Relaxed structures: P63/mmc VP(10-10) on P63/mmc Ti2AlC(0001)

5 cells of VP(10-10) on 12 of Ti2AlC(0001), with [0001] along [11-20]; the film is strained by +1.1% and −1.5% in the plane and +0.6% along its normal. The learned potential PET-MAD placed the film on the substrate, for up to three pairs of terminations. DFT then relaxed up to 6 Å on each side of the interface, with the rest of the substrate held and the rest of the film rigid, and the same atoms of each slab alone.

The interface (24 Al, 24 C, 50 P, 48 Ti and 50 V atoms), relaxed in r2SCAN+rVV10:
196
Lattice="-6.104 0 0 0 -15.8587 0 0 0 40.32" pbc="T T F"
Al -6.098 -14.099 7.245
Al -3.046 -14.099 7.245
Al -4.572 -11.455 7.245
Al -1.52 -11.455 7.245
Al -6.098 -8.812 7.245
Al -3.046 -8.812 7.245
Al -4.572 -6.169 7.245
Al -1.52 -6.169 7.245
Al -6.098 -3.526 7.245
Al -3.046 -3.526 7.245
Al -4.572 -0.883 7.245
Al -1.52 -0.883 7.245
Ti -4.577 -14.978 9.478
Ti -1.525 -14.978 9.478
Ti -6.103 -12.335 9.478
Ti -3.051 -12.335 9.478
Ti -4.577 -9.692 9.478
Ti -1.525 -9.692 9.478
Ti -6.103 -7.049 9.478
Ti -3.051 -7.049 9.478
Ti -4.577 -4.406 9.478
Ti -1.525 -4.406 9.478
Ti -6.103 -1.762 9.478
Ti -3.051 -1.762 9.478
C -4.577 -13.216 10.641
C -1.525 -13.216 10.641
C -6.103 -10.573 10.641
C -3.051 -10.573 10.641
C -4.577 -7.93 10.641
C -1.525 -7.93 10.641
C -6.103 -5.287 10.641
C -3.051 -5.287 10.641
C -4.577 -2.644 10.641
C -1.525 -2.644 10.641
C -6.103 -0.001 10.641
C -3.051 -0.001 10.641
Ti -6.103 -14.097 11.787
Ti -3.051 -14.097 11.787
Ti -4.577 -11.454 11.787
Ti -1.525 -11.454 11.787
Ti -6.103 -8.811 11.787
Ti -3.051 -8.811 11.787
Ti -4.577 -6.168 11.787
Ti -1.525 -6.168 11.787
Ti -6.103 -3.525 11.787
Ti -3.051 -3.525 11.787
Ti -4.577 -0.881 11.787
Ti -1.525 -0.881 11.787
Al -4.578 -14.978 14.036
Al -1.526 -14.978 14.036
Al -3.052 -12.334 14.036
Al 0 -12.334 14.036
Al -4.578 -9.691 14.036
Al -1.526 -9.691 14.036
Al -3.052 -7.048 14.036
Al 0 -7.048 14.036
Al -4.578 -4.405 14.036
Al -1.526 -4.405 14.036
Al -3.052 -1.762 14.036
Al 0 -1.762 14.036
Ti -3.036 -14.095 16.319
Ti -0.015 -14.095 16.319
Ti -4.577 -11.447 16.307
Ti -3.037 -8.824 16.282
Ti -0.014 -8.824 16.282
Ti -1.526 -6.163 16.314
Ti -4.578 -6.141 16.284
Ti -3.04 -3.538 16.315
Ti -0.011 -3.538 16.315
Ti -4.577 -0.889 16.267
Ti -1.526 -0.897 16.286
Ti -1.526 -11.474 16.352
C -4.577 -7.9 17.328
C -4.577 -13.217 17.408
C -4.577 -2.626 17.431
C -3.031 -0.006 17.41
C -0.02 -0.006 17.41
C -1.526 -13.226 17.546
C -3.048 -10.57 17.467
C -0.003 -10.57 17.467
C -1.526 -7.966 17.459
C -3.028 -5.293 17.482
C -0.023 -5.293 17.482
C -1.526 -2.673 17.458
Ti -4.577 -15.076 18.557
Ti -1.526 -14.992 18.641
Ti -6.033 -12.332 18.65
Ti -3.122 -12.332 18.649
Ti -4.577 -9.581 18.555
Ti -3.041 -7.086 18.564
Ti -0.01 -7.086 18.564
Ti -4.577 -4.406 18.563
Ti -3.033 -1.747 18.573
Ti -0.017 -1.747 18.573
Ti -1.526 -9.705 18.664
Ti -1.526 -4.4 18.726
P -4.577 -10.964 20.444
P -4.577 -7.582 20.382
P -4.577 -1.166 20.354
P -4.577 -13.693 20.476
P -4.576 -4.391 20.858
V -6.083 -15.438 21.232
V -3.07 -15.438 21.231
V -6.073 -9.183 21.23
V -3.08 -9.182 21.23
V -6.102 -5.994 21.315
V -3.052 -5.994 21.315
V -6.091 -2.782 21.296
V -3.062 -2.781 21.296
V -2.989 -12.302 21.51
V -0.06 -12.301 21.511
P -1.525 -7.616 22.123
P -1.525 -4.38 22.053
P -1.525 -1.164 22.117
P -1.525 -13.975 22.174
P -1.525 -10.635 22.167
P -4.577 -15.481 23.053
P -4.577 -9.15 23.053
P -4.577 -5.992 23.131
P -4.577 -2.778 23.123
P -4.576 -12.315 23.218
V -3.042 -13.928 24.027
V -0.007 -13.928 24.027
V -3.04 -10.705 24.024
V -0.009 -10.705 24.024
V -3.045 -7.573 23.981
V -0.004 -7.573 23.981
V -3.044 -4.385 23.991
V -0.005 -4.385 23.991
V -3.045 -1.198 23.978
V -0.004 -1.198 23.978
P -1.525 -15.5 24.913
P -1.525 -12.315 24.928
P -1.525 -9.131 24.914
P -1.525 -5.972 24.892
P -1.525 -2.798 24.89
P -4.577 -13.901 25.823
P -4.577 -10.729 25.823
P -4.577 -7.558 25.823
P -4.577 -4.386 25.823
P -4.577 -1.214 25.823
V -6.102 -15.486 26.732
V -3.051 -15.487 26.732
V -6.102 -12.314 26.732
V -3.051 -12.315 26.732
V -6.102 -9.142 26.732
V -3.051 -9.143 26.732
V -6.102 -5.971 26.732
V -3.051 -5.972 26.732
V -6.102 -2.799 26.732
V -3.051 -2.8 26.732
P -1.525 -13.901 27.641
P -1.525 -10.729 27.641
P -1.525 -7.557 27.641
P -1.525 -4.386 27.641
P -1.525 -1.214 27.641
P -4.577 -15.488 28.543
P -4.577 -12.316 28.543
P -4.577 -9.144 28.543
P -4.577 -5.973 28.543
P -4.577 -2.801 28.543
V -3.072 -13.903 29.45
V -3.072 -10.731 29.45
V -3.072 -7.559 29.45
V -3.072 -4.388 29.45
V -3.072 -1.216 29.45
V -6.082 -13.902 29.451
V -6.082 -10.73 29.451
V -6.082 -7.559 29.451
V -6.082 -4.387 29.451
V -6.082 -1.215 29.451
P -1.524 -15.489 30.289
P -1.524 -12.317 30.289
P -1.524 -9.145 30.289
P -1.524 -5.973 30.289
P -1.524 -2.802 30.289
P -4.575 -13.903 31.368
P -4.575 -10.731 31.368
P -4.575 -7.559 31.368
P -4.575 -4.388 31.368
P -4.575 -1.216 31.368
V -2.953 -15.49 32.065
V -0.095 -15.489 32.066
V -2.953 -12.319 32.065
V -0.095 -12.317 32.066
V -2.953 -9.147 32.065
V -0.095 -9.145 32.066
V -2.953 -5.975 32.065
V -0.095 -5.974 32.066
V -2.953 -2.804 32.065
V -0.095 -2.802 32.066
P -1.524 -13.902 33.133
P -1.524 -10.73 33.133
P -1.524 -7.558 33.133
P -1.524 -4.386 33.133
P -1.524 -1.215 33.133

The strained slab of P63/mmc VP(10-10) alone (50 P and 50 V atoms), relaxed in r2SCAN+rVV10:
100
Lattice="-6.104 0 0 0 -15.8587 0 0 0 25.92" pbc="T T F"
P -4.576 -13.919 6.573
P -4.576 -10.747 6.573
P -4.576 -7.575 6.573
P -4.576 -4.404 6.573
P -4.576 -1.232 6.573
V -6.031 -15.505 7.59
V -3.12 -15.505 7.59
V -6.031 -12.333 7.59
V -3.12 -12.333 7.59
V -6.031 -9.161 7.59
V -3.12 -9.161 7.59
V -6.031 -5.99 7.59
V -3.12 -5.99 7.59
V -6.031 -2.818 7.59
V -3.12 -2.818 7.59
P -1.524 -13.919 8.341
P -1.524 -10.747 8.341
P -1.524 -7.575 8.341
P -1.524 -4.404 8.341
P -1.524 -1.232 8.341
P -4.576 -15.505 9.349
P -4.576 -12.333 9.349
P -4.576 -9.161 9.349
P -4.576 -5.989 9.349
P -4.576 -2.818 9.349
V -3.034 -13.919 10.227
V -0.014 -13.919 10.227
V -3.034 -10.747 10.227
V -0.014 -10.747 10.227
V -3.034 -7.575 10.227
V -0.014 -7.575 10.227
V -3.034 -4.404 10.227
V -0.014 -4.404 10.227
V -3.034 -1.232 10.227
V -0.014 -1.232 10.227
P -1.524 -15.504 11.134
P -1.524 -12.333 11.134
P -1.524 -9.161 11.134
P -1.524 -5.989 11.134
P -1.524 -2.818 11.134
P -4.576 -13.919 12.051
P -4.576 -10.747 12.051
P -4.576 -7.575 12.051
P -4.576 -4.404 12.051
P -4.576 -1.232 12.051
V -6.101 -15.503 12.96
V -3.05 -15.505 12.96
V -6.101 -12.332 12.96
V -3.05 -12.333 12.96
V -6.101 -9.16 12.96
V -3.05 -9.161 12.96
V -6.101 -5.988 12.96
V -3.05 -5.989 12.96
V -6.101 -2.817 12.96
V -3.05 -2.818 12.96
P -1.525 -13.919 13.869
P -1.525 -10.747 13.869
P -1.525 -7.575 13.869
P -1.525 -4.404 13.869
P -1.525 -1.232 13.869
P -4.576 -15.506 14.771
P -4.576 -12.334 14.771
P -4.576 -9.162 14.771
P -4.576 -5.99 14.771
P -4.576 -2.819 14.771
V -6.081 -13.92 15.679
V -3.071 -13.92 15.678
V -6.081 -10.748 15.679
V -3.071 -10.749 15.678
V -6.081 -7.576 15.679
V -3.071 -7.577 15.678
V -6.081 -4.405 15.679
V -3.071 -4.405 15.678
V -6.081 -1.233 15.679
V -3.071 -1.234 15.678
P -1.524 -15.506 16.517
P -1.524 -12.335 16.517
P -1.524 -9.163 16.517
P -1.524 -5.991 16.517
P -1.524 -2.819 16.517
P -4.575 -13.921 17.596
P -4.575 -10.749 17.596
P -4.575 -7.577 17.596
P -4.575 -4.405 17.596
P -4.575 -1.234 17.596
V -2.952 -15.508 18.293
V -0.095 -15.507 18.294
V -2.952 -12.337 18.293
V -0.095 -12.335 18.294
V -2.952 -9.165 18.293
V -0.095 -9.163 18.294
V -2.952 -5.993 18.293
V -0.095 -5.992 18.294
V -2.952 -2.821 18.293
V -0.095 -2.82 18.294
P -1.524 -13.919 19.361
P -1.524 -10.748 19.361
P -1.524 -7.576 19.361
P -1.524 -4.404 19.361
P -1.524 -1.232 19.361
